Relaxed point defects in C6H4B2N2SeCl6 (C2/c)

Each is one defect in a periodic cell, named by the atoms that it adds and removes. Nearby atoms may have rearranged, and its site needn't be the most stable one. Unless it was free, the lattice is the bulk crystal's, which may come from another functional.

Se in place of one Cl atom (B8C24Cl23H16N8Se5, charge -1), loosely relaxed in r2SCAN+rVV10:
84
Lattice="1.4527 5.7457 7.7883 -1.4527 5.7457 -7.7883 -14.7851 0 -0.0784" pbc="T T T"
C -1.51 4.695 -6.202
Cl -7.704 5.623 -6.244
H -1.76 6.798 -6.08
C -2.243 5.831 -5.987
Se -10.332 6.62 -5.754
C -3.624 5.777 -5.648
C -4.292 4.59 -5.52
H -4.157 6.71 -5.49
H -5.342 4.554 -5.258
B -13.036 7.494 -5.308
Cl -12.913 5.63 -5.211
Cl -10.133 3.586 -4.048
Cl -13.656 8.202 -3.755
Cl -2.397 3.245 -2.783
Cl -9.695 9.102 -2.727
H -3.484 6.788 -2.512
B -10.692 4.085 -2.355
C -4.538 6.8 -2.268
H -4.749 4.689 -2.199
Cl -10.726 5.94 -2.156
N -4.692 9.247 -2.24
C -12.654 2.376 -2.138
N -12.147 3.648 -2.127
C -5.252 5.646 -2.092
C -5.221 8.023 -2.114
C -14.056 2.339 -1.929
N -14.62 3.579 -1.802
Se -13.395 4.901 -1.753
C -6.64 5.665 -1.776
C -6.624 8.044 -1.795
H -7.165 4.722 -1.658
N -7.12 9.286 -1.703
Cl -1.302 5.836 -1.633
C -7.333 6.837 -1.623
B -1.303 3.966 -1.491
H -8.389 6.848 -1.389
B -8.584 9.75 -1.414
Cl -2.121 9.074 -1.203
Cl -9.557 3.353 -1.081
Cl -12.97 8.3 -0.47
Cl -5.702 2.292 -0.236
Cl -1.827 3.425 0.188
Cl -9.089 9.187 0.252
Cl -12.589 2.198 1.026
Se -13.624 5.538 1.12
B -13.481 7.585 1.134
Cl -5.189 8.141 1.134
H -13.794 10.474 1.241
B -6.193 1.74 1.439
H -6.406 4.638 1.447
N -0.169 7.999 1.531
N -7.659 2.19 1.733
C -7.469 4.638 1.651
H -7.66 6.751 1.668
C -0.721 9.2 1.711
C -8.172 3.426 1.815
C -8.178 5.803 1.777
Se -1.246 6.544 1.752
C -2.121 9.136 2.049
C -9.584 3.433 2.106
C -9.575 5.808 2.051
H -10.094 6.759 2.13
N -2.586 7.888 2.112
N -10.1 2.202 2.238
C -10.286 4.65 2.221
Cl -4.06 5.587 2.311
H -11.35 4.657 2.425
B -4.025 7.441 2.412
Cl -12.396 8.143 2.527
Cl -5.08 2.403 2.741
Cl -1.267 3.32 3.6
Cl -4.552 7.997 4.101
B -1.763 3.932 5.247
Cl -1.845 5.795 5.283
H -9.406 6.969 5.306
H -10.625 4.817 5.375
C -11.168 5.746 5.509
C -10.476 6.939 5.467
C -12.555 5.708 5.742
H -13.059 4.749 5.797
Se -4.434 4.847 5.791
C -13.286 6.865 5.921
H 0.435 6.833 6.187
Cl -7.054 5.866 6.275

Se in place of one Cl atom (B8C24Cl23H16N8Se5, charge +1), loosely relaxed in r2SCAN+rVV10:
84
Lattice="1.4527 5.7457 7.7883 -1.4527 5.7457 -7.7883 -14.7851 0 -0.0784" pbc="T T T"
Cl -7.726 5.658 -6.383
C -1.539 4.676 -6.159
H -1.729 6.785 -6.143
C -2.247 5.841 -6.017
Se -10.328 6.634 -5.916
C -3.64 5.848 -5.717
C -4.356 4.69 -5.574
H -4.15 6.799 -5.613
Cl -12.97 5.633 -5.452
H -5.417 4.696 -5.358
B -13.013 7.494 -5.341
Cl -10.052 3.399 -4.196
Cl -13.465 8.044 -3.647
Cl -9.739 9.046 -2.778
H -3.519 6.791 -2.714
B -10.52 3.933 -2.53
Cl -10.649 5.814 -2.394
C -4.558 6.798 -2.415
N -4.72 9.255 -2.398
H -4.775 4.683 -2.35
C -5.236 8.021 -2.25
N -12.011 3.508 -2.235
C -5.265 5.641 -2.215
C -12.563 2.291 -2.139
Se -13.124 4.893 -2.003
C -13.979 2.322 -1.867
C -6.633 8.026 -1.895
Cl -2.456 3.16 -1.792
N -14.456 3.599 -1.797
C -6.638 5.65 -1.841
N -7.147 9.259 -1.801
B -1.027 4.134 -1.69
H -7.142 4.701 -1.687
C -7.329 6.819 -1.673
Cl -1.156 5.871 -1.635
B -8.617 9.706 -1.482
H -0.95 1.105 -1.399
H -8.37 6.836 -1.38
Cl -2.135 9.054 -1.295
Cl -9.45 3.295 -1.21
Cl -5.702 2.35 -0.342
Cl -13.064 8.142 -0.316
Cl -9.094 9.168 0.199
Cl -5.281 8.23 1.054
Cl -12.702 2.42 1.164
B -6.2 1.773 1.326
H -6.44 4.666 1.333
B -13.599 7.532 1.321
H -13.813 10.417 1.325
Cl -13.664 5.667 1.356
N -7.67 2.218 1.618
C -7.495 4.665 1.577
H -7.696 6.778 1.628
C -8.189 3.447 1.736
Cl -1.722 3.462 1.68
C -8.204 5.825 1.742
N -0.286 7.975 1.682
C -0.794 9.213 1.784
Se -1.526 6.66 1.898
C -9.597 3.442 2.048
N -10.102 2.203 2.143
C -9.593 5.819 2.058
N -2.734 7.99 2.149
C -2.207 9.22 2.065
C -10.298 4.655 2.218
H -10.107 6.769 2.173
Cl -4.161 5.699 2.273
B -4.223 7.562 2.39
H -11.353 4.653 2.458
Cl -5.103 2.426 2.643
Cl -12.523 8.15 2.68
Se -0.725 3.144 3.631
Cl -4.728 8.114 4.059
B -1.818 3.975 5.168
Cl -1.877 5.835 5.221
H -9.352 6.819 5.284
H -10.627 4.708 5.547
C -10.412 6.82 5.5
C -11.13 5.664 5.649
Se -4.499 4.834 5.675
C -12.519 5.69 5.942
H -13.045 4.747 6.061
C -13.226 6.865 6.083
Cl -7.061 5.827 6.173

Se in place of one Cl atom (B8C24Cl23H16N8Se5, charge +3), relaxed in r2SCAN+rVV10:
84
Lattice="1.4527 5.7457 7.7883 -1.4527 5.7457 -7.7883 -14.7851 0 -0.0784" pbc="T T T"
H -15.354 4.751 -6.503
Cl -7.617 5.738 -6.483
C -1.634 4.741 -6.233
H -1.843 6.861 -6.189
C -2.351 5.905 -6.095
Se -10.003 6.576 -5.898
C -3.744 5.913 -5.815
C -4.451 4.749 -5.673
H -4.249 6.865 -5.696
H -5.504 4.736 -5.426
Cl -12.958 5.656 -5.409
B -12.539 7.269 -4.852
Cl -9.987 3.356 -4.117
Cl -13.515 8.055 -3.655
Cl -2.379 3.358 -2.869
H -3.47 6.866 -2.661
Cl -9.758 9.084 -2.636
B -10.584 3.912 -2.508
Cl -10.776 5.81 -2.469
C -4.519 6.871 -2.391
N -12.079 3.422 -2.304
H -4.737 4.757 -2.34
N -4.677 9.326 -2.329
C -5.233 5.714 -2.215
C -5.201 8.094 -2.219
C -12.607 2.231 -2.135
Se -13.349 4.808 -2.125
C -14.072 2.246 -1.876
N -14.609 3.45 -1.891
C -6.615 5.726 -1.872
C -6.606 8.104 -1.889
N -7.111 9.342 -1.779
H -7.126 4.776 -1.74
Cl -1.036 5.857 -1.734
C -7.31 6.895 -1.704
B -1.297 3.98 -1.557
H -14.558 10.432 -1.506
H -1.055 1.043 -1.389
H -8.359 6.908 -1.435
B -8.561 9.792 -1.421
Cl -2.096 9.063 -1.307
Cl -9.603 3.358 -1.086
Cl -5.595 2.475 -0.389
Cl -1.809 3.526 0.115
Se -12.804 5.003 0.276
Cl -8.976 9.269 0.294
Cl -12.631 8.238 0.376
Cl -13.086 2.986 0.867
Cl -5.405 8.175 1.068
H -6.426 4.744 1.246
B -6.019 1.891 1.26
N -7.51 2.264 1.623
C -7.448 4.706 1.603
B -13.736 7.675 1.593
H -7.729 6.812 1.704
N -0.362 8.025 1.678
C -0.879 9.278 1.687
C -8.082 3.459 1.809
C -8.179 5.836 1.854
Se -1.672 6.68 1.944
C -2.294 9.282 1.956
N -2.814 8.058 2.078
C -9.447 3.376 2.262
Cl -4.057 5.706 2.265
C -9.524 5.756 2.301
N -9.879 2.091 2.365
B -4.297 7.597 2.372
C -10.164 4.554 2.512
H -10.061 6.684 2.48
Cl -4.948 2.489 2.597
H -11.181 4.509 2.88
Cl -13.162 6.661 2.906
Cl -1.231 3.484 3.495
Cl -4.762 8.104 4.04
B -1.752 4.017 5.178
Cl -1.803 5.88 5.295
H -9.383 6.727 5.424
C -10.45 6.742 5.614
Se -4.436 4.908 5.723
H -10.645 4.653 5.844
C -11.165 5.608 5.854
C -12.588 5.628 6.115
C -13.318 6.78 6.141
Cl -7.058 5.905 6.224

Se in place of one Cl atom (B8C24Cl23H16N8Se5, atomic moments summing to 0.6 μB), loosely relaxed in r2SCAN+rVV10:
84
Lattice="1.4527 5.7457 7.7883 -1.4527 5.7457 -7.7883 -14.7851 0 -0.0784" pbc="T T T"
C -1.506 4.68 -6.226
Cl -7.696 5.601 -6.248
H -1.74 6.782 -6.057
C -2.232 5.817 -5.991
Se -10.304 6.595 -5.757
C -3.618 5.773 -5.662
C -4.297 4.591 -5.543
H -4.146 6.708 -5.498
H -5.347 4.557 -5.281
B -13.012 7.476 -5.284
Cl -12.931 5.608 -5.206
Cl -10.141 3.612 -4.004
Cl -13.632 8.179 -3.723
Cl -2.35 3.256 -2.847
Cl -9.712 9.112 -2.704
H -3.495 6.798 -2.55
B -10.672 4.099 -2.313
C -4.546 6.809 -2.295
N -4.7 9.26 -2.258
H -4.759 4.697 -2.225
C -12.646 2.39 -2.087
N -12.137 3.638 -2.068
C -5.259 5.655 -2.113
Cl -10.777 5.954 -2.111
C -5.226 8.033 -2.133
C -14.071 2.354 -1.877
N -14.623 3.575 -1.759
Se -13.396 4.929 -1.797
C -6.644 5.672 -1.783
C -6.629 8.051 -1.803
H -7.165 4.727 -1.656
Cl -1.281 5.846 -1.676
N -7.126 9.292 -1.703
C -7.336 6.843 -1.624
B -1.33 3.976 -1.506
H -8.389 6.857 -1.373
B -8.589 9.754 -1.397
Cl -2.117 9.075 -1.234
Cl -9.553 3.38 -1.045
Cl -12.937 8.403 -0.47
Cl -5.695 2.276 -0.244
Cl -1.906 3.46 0.152
Cl -9.083 9.186 0.273
Se -13.506 5.535 0.924
B -13.508 7.593 1.045
Cl -12.589 2.213 1.059
Cl -5.21 8.113 1.115
H -13.787 10.46 1.23
B -6.174 1.719 1.431
H -6.389 4.609 1.435
N -0.201 7.978 1.446
N -7.641 2.169 1.738
C -7.449 4.615 1.657
Se -1.363 6.591 1.679
H -7.638 6.73 1.666
C -0.73 9.19 1.657
C -8.153 3.404 1.829
C -8.153 5.782 1.787
C -2.128 9.142 2.011
C -9.564 3.408 2.13
C -9.547 5.788 2.077
N -2.61 7.897 2.075
H -10.061 6.741 2.155
N -10.078 2.174 2.254
C -10.256 4.63 2.254
Cl -4.013 5.581 2.271
B -4.066 7.436 2.394
H -11.316 4.634 2.473
Cl -12.483 7.97 2.542
Cl -5.051 2.386 2.722
Cl -1.267 3.332 3.575
Cl -4.551 7.99 4.077
B -1.773 3.942 5.223
Cl -1.832 5.805 5.262
H -9.403 6.974 5.322
H -10.637 4.833 5.369
C -11.172 5.766 5.52
C -10.472 6.947 5.489
H -13.075 4.765 5.794
Se -4.447 4.854 5.788
C -12.574 5.727 5.761
C -13.305 6.87 5.959
H 0.414 6.841 6.219
Cl -7.059 5.871 6.295

Se in place of one Cl atom (B8C24Cl23H16N8Se5, charge +2, atomic moments summing to 0.7 μB), loosely relaxed in r2SCAN+rVV10:
84
Lattice="1.4527 5.7457 7.7883 -1.4527 5.7457 -7.7883 -14.7851 0 -0.0784" pbc="T T T"
Cl -7.75 5.681 -6.367
H -1.833 6.778 -6.22
C -1.633 4.679 -6.123
C -2.351 5.843 -6.032
Se -10.364 6.646 -5.978
C -3.744 5.856 -5.726
H -4.279 6.797 -5.671
C -4.448 4.703 -5.513
Cl -13.014 5.641 -5.516
B -13.055 7.501 -5.418
H -5.507 4.712 -5.284
Cl -10.002 3.422 -4.331
Cl -13.482 8.077 -3.713
Cl -9.658 9.093 -2.905
B -10.439 3.943 -2.658
Cl -10.608 5.83 -2.519
B -3.218 9.704 -2.373
N -11.922 3.503 -2.34
H -3.413 6.805 -2.292
C -12.457 2.281 -2.235
C -4.487 6.826 -2.168
N -4.665 9.287 -2.212
H -4.703 4.708 -2.125
Se -13.041 4.878 -2.08
C -5.211 5.664 -2.051
C -5.18 8.047 -2.084
C -13.865 2.288 -1.917
N -14.352 3.56 -1.831
C -6.612 5.671 -1.819
C -6.598 8.049 -1.842
N -7.117 9.282 -1.78
H -7.131 4.723 -1.728
Cl -1.075 5.819 -1.664
C -7.314 6.841 -1.699
B -0.919 4.074 -1.607
B -8.61 9.735 -1.554
H -8.38 6.858 -1.511
H -0.809 1.048 -1.405
Cl -2.339 3.107 -1.4
Cl -9.356 3.321 -1.342
Cl -2.062 9.033 -1.105
Cl -5.647 2.359 -0.304
Cl -13.202 8.043 -0.324
Cl -9.178 9.219 0.094
Cl -12.777 2.418 1.106
Cl -5.404 8.248 1.171
B -6.22 1.792 1.344
H -6.484 4.686 1.274
B -13.713 7.511 1.346
Cl -13.811 5.633 1.422
H -13.909 10.417 1.351
C -7.545 4.681 1.485
H -7.767 6.793 1.488
N -7.704 2.232 1.567
C -8.235 3.461 1.646
C -8.27 5.838 1.605
N -0.394 7.978 1.724
C -0.888 9.219 1.847
C -9.65 3.451 1.923
C -9.666 5.829 1.881
Se -1.654 6.681 1.889
N -10.151 2.212 2.037
C -10.365 4.661 2.047
H -10.191 6.777 1.96
Cl -1.802 3.411 2.051
C -2.301 9.231 2.141
N -2.838 8.007 2.209
H -11.426 4.654 2.258
Cl -4.26 5.715 2.361
B -4.326 7.584 2.485
Cl -5.169 2.438 2.71
Cl -12.599 8.134 2.656
Se -0.707 3.024 3.836
Cl -4.784 8.123 4.161
H -9.247 6.834 5.118
Cl -1.661 5.767 5.239
H -10.476 4.701 5.449
C -10.298 6.817 5.379
C -10.99 5.65 5.561
Se -4.479 4.873 5.76
C -12.369 5.661 5.899
H -12.872 4.709 6.044
Cl -6.99 5.856 6.107
C -13.092 6.824 6.052
